Relaxed point defects in Ba3AlAs3 (Cmce)

Each is one defect in a periodic cell, named by the atoms that it adds and removes. Nearby atoms may have rearranged, and its site needn't be the most stable one. Unless it was free, the lattice is the bulk crystal's, which may come from another functional.

As in place of one Al atom (Al15As49Ba48, charge +2), relaxed in r2SCAN+rVV10:
112
Lattice="0 -13.7524 0 0 -6.8762 13.3008 -19.8427 0 0" pbc="T T T"
As -11.653 -13.75 0.002
Al -18.19 -10.314 0.012
Al -1.616 -10.308 0.004
Al -11.522 -6.874 0.005
Al -8.27 -6.88 0.002
Al -1.618 -3.445 0
Al -8.184 -0.003 0.003
As -9.978 -12.48 1.277
As -19.821 -8.919 1.276
As -9.904 -5.465 1.264
As -19.825 -2.042 1.269
As -13.026 -1.313 1.54
As -16.728 -11.635 1.571
As -3.073 -11.625 1.57
As -12.999 -8.187 1.57
As -6.821 -8.206 1.568
As -16.715 -4.735 1.558
As -3.086 -4.743 1.563
As -6.811 -1.325 1.561
Ba -6.315 -11.559 1.731
Ba -16.371 -8.138 1.742
Ba -3.461 -8.133 1.738
Ba -13.41 -4.784 1.732
Ba -6.404 -4.742 1.74
Ba -16.426 -1.262 1.745
Ba -3.446 -1.284 1.749
Ba -13.465 -11.516 1.782
Ba -19.833 -12.606 2.067
Ba -9.906 -9.195 2.061
Ba -19.828 -5.727 2.06
Ba -9.881 -2.304 2.095
Ba 0 -16.038 4.605
Ba -19.84 -9.157 4.604
Ba -9.912 -5.734 4.592
Ba -9.924 -12.605 4.664
Ba -6.409 -15.016 4.934
Ba -16.382 -11.565 4.933
Ba -3.467 -11.568 4.934
Ba -13.416 -8.134 4.921
Ba -6.42 -8.135 4.922
Ba -16.367 -4.69 4.913
Ba -3.475 -4.696 4.921
Ba -13.431 -15.003 4.988
As -16.73 -15.043 5.075
As -3.097 -15.037 5.077
As -13.031 -11.603 5.077
As -6.83 -11.597 5.052
As -16.73 -8.159 5.075
As -3.1 -8.161 5.079
As -13.015 -4.703 5.055
As -6.82 -4.727 5.073
As -9.916 -15.769 5.402
As -19.831 -12.341 5.396
As -9.923 -8.911 5.384
As -19.833 -5.463 5.393
Al -11.547 -17.188 6.652
Al -18.196 -13.758 6.656
Al -1.63 -13.753 6.654
Al -11.565 -10.312 6.653
Al -8.275 -10.318 6.655
Al -18.195 -6.874 6.65
Al -1.629 -6.875 6.651
Al -8.273 -3.442 6.655
As -19.835 -15.167 7.913
As -9.927 -11.719 7.923
As -19.832 -8.289 7.911
As -9.922 -4.86 7.905
As -13.013 -15.918 8.249
As -6.818 -15.911 8.236
As -16.728 -12.474 8.231
As -3.098 -12.466 8.227
As -13.028 -9.02 8.229
As -16.726 -5.59 8.231
As -3.093 -5.59 8.229
As -6.827 -9.041 8.256
Ba -13.426 -5.622 8.318
Ba -16.363 -15.94 8.394
Ba -3.47 -15.933 8.385
Ba -13.411 -12.491 8.386
Ba -6.414 -12.5 8.384
Ba -16.378 -9.066 8.372
Ba -3.462 -9.061 8.373
Ba -6.402 -5.62 8.374
Ba -9.919 -8.025 8.643
Ba -9.908 -14.896 8.715
Ba -19.838 -11.473 8.703
Ba -19.838 -4.592 8.699
Ba -9.873 -18.323 11.212
Ba -19.822 -14.904 11.245
Ba -9.9 -11.436 11.246
Ba -19.83 -8.025 11.239
Ba -13.46 -9.107 11.524
Ba -16.422 -19.369 11.562
Ba -3.44 -19.346 11.557
Ba -6.4 -15.894 11.568
Ba -13.402 -15.84 11.574
Ba -16.369 -12.492 11.564
Ba -3.456 -12.495 11.567
Ba -6.306 -9.077 11.577
As -6.807 -19.312 11.746
As -16.71 -15.898 11.749
As -3.083 -15.884 11.743
As -12.997 -12.434 11.739
As -6.818 -12.432 11.738
As -16.727 -9 11.734
As -3.071 -9 11.735
As -13.022 -19.306 11.768
As -19.822 -18.587 12.035
As -9.908 -15.164 12.043
As -19.824 -11.713 12.03
As -9.978 -8.15 12.029
Al -18.193 -10.318 13.293

One Al vacancy (Al15As48Ba48, charge -3), relaxed in r2SCAN+rVV10:
111
Lattice="0 -13.7524 0 0 -6.8762 13.3008 -19.8427 0 0" pbc="T T T"
Al -18.223 -10.302 0.001
Al -1.67 -10.314 0.004
As -9.932 -5.42 1.244
As -0.035 -8.927 1.276
As -0.037 -2.063 1.277
As -9.733 -12.319 1.384
Ba -13.153 -11.973 1.496
As -16.747 -11.618 1.551
As -3.1 -11.636 1.576
As -13.018 -8.208 1.551
As -6.832 -8.155 1.57
As -16.817 -4.813 1.561
As -3.15 -4.754 1.557
As -6.79 -1.33 1.56
Ba -16.294 -8.215 1.717
Ba -3.535 -8.152 1.718
Ba -13.46 -4.72 1.731
Ba -6.532 -4.662 1.723
Ba -16.434 -1.293 1.744
Ba -3.524 -1.273 1.717
Ba -6.478 -11.579 1.751
Ba -10.123 -2.034 1.842
As -13.298 -1.493 1.769
Ba -19.834 -12.616 2.038
Ba -9.939 -9.197 2.047
Ba -0.04 -5.752 2.037
Ba -9.929 -5.661 4.548
Ba -0.019 -16.043 4.606
Ba -9.892 -12.608 4.611
Ba -19.831 -9.172 4.587
Ba -13.444 -15.022 4.945
Ba -6.477 -15.02 4.871
Ba -16.276 -11.602 4.861
Ba -3.496 -11.581 4.913
Ba -13.386 -8.173 4.875
Ba -6.447 -8.123 4.903
Ba -16.341 -4.71 4.889
Ba -3.516 -4.703 4.908
As -16.783 -15.066 5.1
As -3.116 -15.047 5.083
As -12.988 -11.606 5.063
As -6.773 -11.614 5.111
As -16.738 -8.194 5.085
As -3.097 -8.177 5.061
As -13.027 -4.771 5.104
As -6.795 -4.751 5.106
As -9.91 -15.835 5.316
As -0.01 -12.344 5.385
As -9.888 -8.882 5.386
As -0.01 -5.474 5.37
Al -11.56 -17.182 6.648
Al -8.279 -17.184 6.647
Al -11.537 -10.307 6.647
Al -8.258 -10.307 6.648
Al -18.204 -6.886 6.642
Al -1.649 -6.875 6.637
Al -18.203 -13.745 6.653
Al -1.649 -13.748 6.657
As -0.012 -15.153 7.926
As -9.888 -11.733 7.908
As -0.014 -8.283 7.91
As -9.909 -4.779 7.977
As -6.793 -15.866 8.188
As -13.024 -15.839 8.19
As -16.733 -12.439 8.207
As -3.094 -12.446 8.236
As -12.984 -9.008 8.231
As -6.772 -9 8.182
As -16.778 -5.565 8.19
As -3.114 -5.575 8.213
Ba -16.331 -15.918 8.403
Ba -3.513 -15.92 8.388
Ba -6.443 -12.494 8.387
Ba -13.382 -12.443 8.418
Ba -16.272 -9.028 8.429
Ba -3.493 -9.043 8.382
Ba -13.436 -5.594 8.35
Ba -6.476 -5.596 8.424
Ba -9.925 -14.954 8.747
Ba -19.824 -11.457 8.709
Ba -9.892 -8.004 8.682
Ba -0.014 -4.586 8.691
Ba -9.936 -11.412 11.247
Ba -0.035 -14.88 11.26
Ba -19.839 -8.015 11.259
Ba -10.123 -18.582 11.449
Ba -16.427 -19.337 11.547
As -13.294 -19.124 11.523
Ba -6.481 -9.04 11.543
Ba -3.521 -19.351 11.582
Ba -6.529 -15.953 11.568
Ba -13.455 -15.9 11.562
Ba -3.534 -12.475 11.578
Ba -16.289 -12.419 11.577
As -6.791 -19.284 11.733
As -3.146 -15.874 11.742
As -16.812 -15.821 11.731
As -6.832 -12.463 11.719
As -13.016 -12.404 11.743
As -16.753 -9.018 11.739
As -3.103 -8.99 11.722
Ba -13.147 -8.645 11.792
As -9.735 -8.296 11.909
As -0.034 -18.569 12.02
As -9.93 -15.197 12.048
As -0.046 -11.705 12.022
Al -8.254 -20.622 13.297
Al -11.566 -13.746 13.296
Al -8.321 -13.745 13.295
Al -18.229 -10.333 13.292
Al -1.676 -10.314 13.297
